Crystal record: SnCoPF (P4/mmm)

This crystal was modelled from SnCuPF (P4/mmm; itself a randomly generated crystal) by replacing Cu by Co.

How was it computed?
Structure relaxed by PBE in our DFT code. Relaxed separately: LDA+U (VASP; U = 3.32 eV on Co d, U = 6.2 eV on Ni d, U = 7 eV on Cu d, U = 5 eV on Zn d) and the machine-learned potential CHGNet 0.3.0.

Computing times, on virtual CPUs of a shared Intel Xeon (Granite Rapids) server
Method | k-points | One run
PBE (our DFT code) | 10×10×8 | 1.6 min on 1 CPU
LDA+U (VASP) | 10×10×8 | not given
CHGNet 0.3.0 | n/a | under 1 s on 1 CPU
One run is the wall time to compute the 4-atom cell from scratch, at fixed geometry with those k-points, plus any analysis of its bands, orbitals and charges, which differs between methods.

A machine-learned potential finds that this structure, once disturbed, distorts and gains at least 29 meV per atom. The formation energy's elemental references include orthorhombic P. The density of states is a broadened average over interpolated bands, and can be 20% or more from the value at the Fermi level itself. Bulk SnCoPF was computed with parallel spins. At its relaxed geometry under PBE, the lower of two antiparallel starts ends about 40 meV per magnetic atom higher, and no other order was tried.

Where are the atoms?
The crystal is tetragonal (P4/mmm). Its primitive cell in extended XYZ format, in Å:
4
Lattice="3.9341 0 0 0 3.9341 0 0 0 4.5674" pbc="T T T"
F 0 0 2.284
P 1.967 1.967 0
Co 1.967 1.967 2.284
Sn 0 0 0

What does the calculation predict?
Formation energy (eV/atom): PBE gives −0.382
Spin moment per atom (μB): PBE gives 0.51, LDA+U gives 0.50
Volume per atom (Å³): PBE gives 17.67, LDA+U gives 16.31, CHGNet 0.3.0 gives 17.07
Bulk modulus (GPa): PBE gives 60
Density of states at E_F (states/eV per atom): PBE gives 0.64, LDA+U gives 0.21
Shear modulus (GPa): PBE gives 29

It has no band gap in PBE, and the states at the Fermi level are mainly Co d. Local-orbital PBEsol in the program SIESTA disagrees on the bulk modulus, giving 80 GPa.

What is known of its stability?
At 0 K, PBE finds it unstable, with imaginary vibration at the zone centre (down to 120i cm⁻¹).